Relaxed structures: P-3m1 Sm2O2S(01-11) on P63mc GaN(11-20)

3 cells of Sm2O2S(01-11) on 3 of GaN(11-20), with [1-213] along [1-101]; the film is strained by +0.6% and −2.9% in the plane and +1.0% along its normal. The learned potential PET-MAD placed the film on the substrate, for up to three pairs of terminations. DFT then relaxed up to 6 Å on each side of the interface, with the rest of the substrate held and the rest of the film rigid, and the same atoms of each slab alone.

The interface (72 Ga, 72 N, 36 O, 18 S and 36 Sm atoms), relaxed in r2SCAN+rVV10:
234
Lattice="5.1828 5.512 0 -10.3655 5.512 0 0 0 50.4" pbc="T T F"
N -4.525 4.575 7.638
N 0.658 4.575 7.638
N -7.115 6.446 7.638
N -1.933 6.446 7.638
N 3.25 6.446 7.638
N -4.525 10.087 7.638
Ga -0.126 0.725 7.866
Ga -7.901 4.783 7.864
Ga -2.718 4.783 7.864
Ga 2.465 4.783 7.864
Ga -5.309 6.237 7.866
Ga -0.126 6.237 7.866
N 0.642 1.835 9.225
Ga -2.591 1.857 9.186
Ga -5.184 3.653 9.186
N -1.95 3.675 9.225
Ga -0.001 3.653 9.186
N 3.233 3.675 9.225
N -4.54 7.347 9.225
N 0.642 7.347 9.225
Ga -7.774 7.369 9.186
Ga -2.591 7.369 9.186
Ga -5.184 9.165 9.186
N -1.95 9.187 9.225
Ga -0.005 0.911 10.842
Ga -7.779 4.6 10.842
N -4.551 4.583 10.814
Ga -2.597 4.6 10.842
N 0.632 4.583 10.814
Ga 2.586 4.6 10.842
N -7.143 6.439 10.814
Ga -5.188 6.424 10.842
N -1.96 6.439 10.814
Ga -0.005 6.424 10.842
N 3.223 6.439 10.814
N -4.551 10.095 10.814
Ga -2.592 1.837 12.409
N 0.639 1.837 12.409
Ga -5.183 3.675 12.409
N -1.953 3.675 12.409
Ga 0 3.675 12.409
N 3.23 3.675 12.409
Ga -7.774 7.349 12.409
N -4.544 7.349 12.409
Ga -2.592 7.349 12.409
N 0.639 7.349 12.409
Ga -5.183 9.187 12.409
N -1.953 9.187 12.409
Ga 0 0.919 14
Ga -7.774 4.593 14
N -4.544 4.593 14
Ga -2.592 4.593 14
N 0.639 4.593 14
Ga 2.591 4.593 14
N -7.135 6.431 14
Ga -5.183 6.431 14
N -1.953 6.431 14
Ga 0 6.431 14
N 3.23 6.431 14
N -4.544 10.105 14
Ga -2.592 1.837 15.591
N 0.639 1.837 15.591
Ga -5.183 3.675 15.591
N -1.953 3.675 15.591
Ga 0 3.675 15.591
N 3.23 3.675 15.591
Ga -7.774 7.349 15.591
N -4.544 7.349 15.591
Ga -2.592 7.349 15.591
N 0.639 7.349 15.591
Ga -5.183 9.187 15.591
N -1.953 9.187 15.591
Ga 0 0.919 17.182
Ga -7.774 4.593 17.182
N -4.544 4.593 17.182
Ga -2.592 4.593 17.182
N 0.639 4.593 17.182
Ga 2.591 4.593 17.182
N -7.135 6.431 17.182
Ga -5.183 6.431 17.182
N -1.953 6.431 17.182
Ga 0 6.431 17.182
N 3.23 6.431 17.182
N -4.544 10.105 17.182
Ga -2.592 1.837 18.774
N 0.639 1.837 18.774
Ga -5.183 3.675 18.774
N -1.953 3.675 18.774
Ga 0 3.675 18.774
N 3.23 3.675 18.774
Ga -7.774 7.349 18.774
N -4.544 7.349 18.774
Ga -2.592 7.349 18.774
N 0.639 7.349 18.774
Ga -5.183 9.187 18.774
N -1.953 9.187 18.774
Ga 0.002 0.911 20.349
N 3.232 6.419 20.336
N -4.539 10.102 20.347
Ga -7.771 4.588 20.369
N -4.547 4.59 20.373
Ga -2.596 4.603 20.354
N 0.639 4.607 20.36
Ga 2.59 4.585 20.362
N -7.128 6.422 20.37
Ga -5.177 6.43 20.375
N -1.957 6.439 20.371
Ga -0.005 6.441 20.37
Ga -2.601 1.848 21.895
N 0.662 1.86 21.894
N -1.967 3.679 21.924
Ga -0.015 3.67 21.926
N 3.24 3.656 21.949
Ga -5.169 9.182 21.931
Ga -5.191 3.68 21.967
Ga -7.761 7.339 21.953
N -4.551 7.333 21.981
N 0.623 7.343 21.982
Ga -2.598 7.35 21.964
N -1.953 9.193 21.966
N 3.298 6.385 23.394
N -4.477 10.181 23.438
Ga 0.066 0.962 23.494
N 0.617 4.555 23.547
Ga 2.581 4.611 23.517
Ga -7.728 4.586 23.606
N -4.569 4.598 23.606
Ga -2.628 4.558 23.555
N -1.992 6.389 23.571
Ga -0.031 6.365 23.575
N -7.13 6.456 23.631
Ga -5.195 6.47 23.643
Ga -2.592 1.712 24.91
N 0.718 1.888 25.045
Ga -5.134 3.381 25.008
N -2.055 3.536 25.031
Ga -0.17 3.563 25.03
Ga -2.782 7.383 25.023
Ga -7.772 7.647 25.033
Ga -5.185 9.369 24.981
N -4.653 7.559 25.141
N -1.838 9.048 25.09
N 3.254 3.926 25.183
N 0.684 7.105 25.194
O -4.021 10.136 26.446
O -1.77 1.202 26.579
O -5.001 3.527 27.009
Sm -6.822 4.77 27.196
S -3.165 5.938 27.167
Sm 0.362 1.072 27.312
Sm -2.807 3.184 27.405
S -0.069 4.05 27.443
Sm 2.56 4.86 27.538
S -7.276 7.453 27.468
Sm -0.65 6.927 27.603
Sm -4.519 8.322 27.699
O 1.42 6.763 28.434
O -2.328 8.592 28.4
O -5.76 10.281 28.462
O 0.701 1.552 29.614
O -6.16 5.264 29.565
O -2.647 3.493 29.675
Sm -3.969 5.245 30.343
Sm -0.466 3.401 30.384
Sm -7.454 7.035 30.358
S 2.214 4.321 30.506
S -1.19 6.219 30.452
S -4.706 7.987 30.527
Sm -1.936 8.978 30.648
Sm 4.929 5.265 30.676
Sm 1.542 7.138 30.677
O -1.455 1.589 31.426
O -4.912 3.447 31.397
O -8.386 5.247 31.411
O -0.288 3.805 32.644
O -3.744 5.642 32.644
O -7.199 7.48 32.644
Sm 1.886 3.795 33.388
Sm -1.569 5.632 33.388
Sm -5.024 7.47 33.388
S 1.203 6.564 33.538
S -2.252 8.401 33.538
S -5.707 10.238 33.538
Sm -1.203 1.982 33.686
Sm -4.658 3.82 33.686
Sm -8.113 5.657 33.686
O 0.97 1.971 34.433
O -2.486 3.808 34.433
O -5.941 5.645 34.433
O 2.134 4.179 35.685
O -1.321 6.016 35.685
O -4.777 7.854 35.685
Sm 0.853 6.006 36.43
Sm -2.602 7.843 36.43
Sm -6.057 9.681 36.43
S -1.557 1.425 36.58
S -5.013 3.263 36.58
S -8.468 5.1 36.58
Sm 1.219 2.356 36.728
Sm -2.236 4.194 36.728
Sm -5.691 6.031 36.728
O -0.064 4.182 37.475
O -3.519 6.019 37.475
O -6.974 7.856 37.475
O 1.101 6.387 38.638
O -2.354 8.225 38.638
O -5.809 10.062 38.638
Sm 3.286 6.324 39.305
Sm -0.169 8.162 39.305
Sm -3.624 9.999 39.305
S 0.857 1.786 39.459
S -2.598 3.623 39.459
S -6.053 5.46 39.459
Sm 0.151 4.591 39.685
Sm -3.304 6.428 39.685
Sm -6.759 8.266 39.685
O 2.338 4.542 40.355
O -1.117 6.38 40.355
O -4.572 8.217 40.355
O -1.637 1.274 41.449
O -5.093 3.111 41.449
O -8.548 4.948 41.449
Sm 0.532 1.189 42.131
Sm -2.923 3.026 42.131
Sm -6.378 4.864 42.131
S -0.202 3.949 42.538
Sm 2.61 5.032 42.522
S -3.657 5.786 42.538
Sm -0.845 6.869 42.522
S -7.112 7.623 42.538
Sm -4.3 8.707 42.522
O 1.336 6.8 43.078
O -2.119 8.637 43.078
O -5.574 10.475 43.078

The strained slab of P-3m1 Sm2O2S(01-11) alone (36 O, 18 S and 36 Sm atoms), relaxed in r2SCAN+rVV10:
90
Lattice="5.1828 5.512 0 -10.3655 5.512 0 0 0 30.24" pbc="T T F"
O -1.76 1.036 6.789
O -5.215 2.874 6.789
O -8.67 4.711 6.789
Sm 0.447 1.014 7.393
Sm -3.008 2.851 7.393
S -0.223 3.893 7.398
Sm -6.463 4.689 7.393
S -3.678 5.731 7.398
S -7.133 7.568 7.398
Sm 2.489 4.806 7.808
Sm -0.966 6.644 7.808
Sm -4.421 8.481 7.808
O 1.226 6.595 8.544
O -2.23 8.433 8.544
O -5.685 10.27 8.544
O 0.717 1.502 9.646
O -2.738 3.34 9.646
O -6.193 5.177 9.646
Sm -0.535 3.317 10.377
Sm -3.99 5.154 10.377
Sm -7.445 6.992 10.377
S 2.196 4.262 10.596
S -1.259 6.099 10.596
S -4.714 7.936 10.597
Sm 1.484 7.057 10.762
Sm -1.971 8.894 10.762
Sm -5.426 10.731 10.762
O -1.488 1.524 11.467
O -4.943 3.361 11.467
O -8.399 5.199 11.467
O -0.321 3.731 12.706
O -3.776 5.568 12.706
O -7.232 7.405 12.706
Sm 1.853 3.72 13.45
Sm -1.602 5.558 13.45
Sm -5.057 7.395 13.45
S 1.171 6.489 13.6
S -2.285 8.326 13.6
S -5.74 10.164 13.6
Sm -1.236 1.908 13.748
Sm -4.691 3.745 13.748
Sm -8.146 5.583 13.748
O 0.937 1.896 14.495
O -2.518 3.734 14.495
O -5.973 5.571 14.495
O 2.101 4.104 15.747
O -1.354 5.942 15.747
O -4.809 7.779 15.747
Sm 0.82 5.932 16.492
Sm -2.635 7.769 16.492
Sm -6.09 9.606 16.492
S -1.59 1.351 16.642
S -5.045 3.188 16.642
S -8.501 5.026 16.642
Sm 1.187 2.282 16.79
Sm -2.269 4.119 16.79
Sm -5.724 5.957 16.79
O -0.096 4.107 17.537
O -3.551 5.945 17.537
O -7.007 7.782 17.537
O 1.068 6.313 18.7
O -2.387 8.15 18.7
O -5.842 9.988 18.7
Sm 3.254 6.25 19.367
Sm -0.202 8.087 19.367
Sm -3.657 9.924 19.367
S 0.824 1.711 19.521
S -2.631 3.549 19.521
S -6.086 5.386 19.521
Sm 0.118 4.517 19.747
Sm -3.337 6.354 19.747
Sm -6.792 8.191 19.747
O 2.306 4.468 20.417
O -1.15 6.305 20.417
O -4.605 8.143 20.417
O -1.67 1.199 21.511
O -5.125 3.037 21.511
O -8.581 4.874 21.511
Sm 0.499 1.114 22.193
Sm -2.956 2.952 22.193
Sm -6.411 4.789 22.193
S -0.234 3.874 22.6
Sm 2.578 4.957 22.584
S -3.69 5.711 22.6
Sm -0.877 6.795 22.584
S -7.145 7.549 22.6
Sm -4.333 8.632 22.584
O 1.303 6.725 23.14
O -2.152 8.563 23.14
O -5.607 10.4 23.14
